Relaxed point defects in Zr2SnN (P63/mmc)

Each is one defect in a periodic cell, named by the atoms that it adds and removes. Nearby atoms may have rearranged, and its site needn't be the most stable one. Unless it was free, the lattice is the bulk crystal's, which may come from another functional.

One N vacancy (N17Sn18Zr36), relaxed in r2SCAN:
71
Lattice="-9.914 0 0 4.957 -8.5858 0 0 0 14.6296" pbc="T T T"
N -3.286 -5.691 0
N 3.286 -5.691 0
N -4.957 -2.862 0.028
N -1.671 -2.895 0
N 1.671 -2.895 0
N -6.571 0 0
N -3.343 0 0
Zr -4.957 -4.795 1.249
Zr -6.631 -1.896 1.249
Zr -3.283 -1.896 1.249
Zr -3.263 -7.608 1.268
Zr 0 -7.622 1.26
Zr 3.263 -7.608 1.268
Zr -1.644 -4.775 1.26
Zr 1.644 -4.775 1.26
Zr 0 -1.956 1.268
Sn -4.957 -6.697 3.659
Sn -1.651 -6.677 3.659
Sn 1.651 -6.677 3.659
Sn -6.602 -3.812 3.662
Sn -3.312 -3.812 3.662
Sn 0 -3.817 3.659
Sn -4.957 -0.962 3.662
Sn -8.278 -0.945 3.659
Sn -1.636 -0.945 3.659
Zr -3.303 -7.631 6.062
Zr 0 -7.636 6.064
Zr 3.303 -7.631 6.062
Zr -4.957 -4.768 6.065
Zr -1.656 -4.768 6.064
Zr 1.656 -4.768 6.064
Zr -6.608 -1.909 6.065
Zr -3.306 -1.909 6.065
Zr 0 -1.91 6.062
N -3.305 -5.724 7.315
N 0 -5.724 7.308
N 3.305 -5.724 7.315
N -4.957 -2.862 7.322
N -1.652 -2.861 7.315
N 1.652 -2.861 7.315
N -6.61 0 7.315
N -3.304 0 7.315
N 0 0 7.315
Zr -4.957 -6.676 8.567
Zr -1.651 -6.677 8.564
Zr 1.651 -6.677 8.564
Zr -6.613 -3.818 8.566
Zr -3.301 -3.818 8.566
Zr 0 -3.818 8.564
Zr -8.26 -0.955 8.567
Zr -1.654 -0.955 8.567
Zr -4.957 -0.95 8.566
Sn -3.321 -7.641 10.97
Sn 0 -7.623 10.968
Sn 3.321 -7.641 10.97
Sn -4.957 -4.769 10.971
Sn -1.645 -4.774 10.968
Sn 1.645 -4.774 10.968
Sn -6.608 -1.908 10.971
Sn -3.306 -1.908 10.971
Sn 0 -1.889 10.97
Zr -1.674 -6.69 13.381
Zr 1.674 -6.69 13.381
Zr -4.957 -6.63 13.361
Zr -6.601 -3.811 13.369
Zr -3.313 -3.811 13.369
Zr 0 -3.791 13.381
Zr -8.22 -0.978 13.361
Zr -4.957 -0.964 13.369
Zr -1.694 -0.978 13.361
N 0 -5.724 14.602
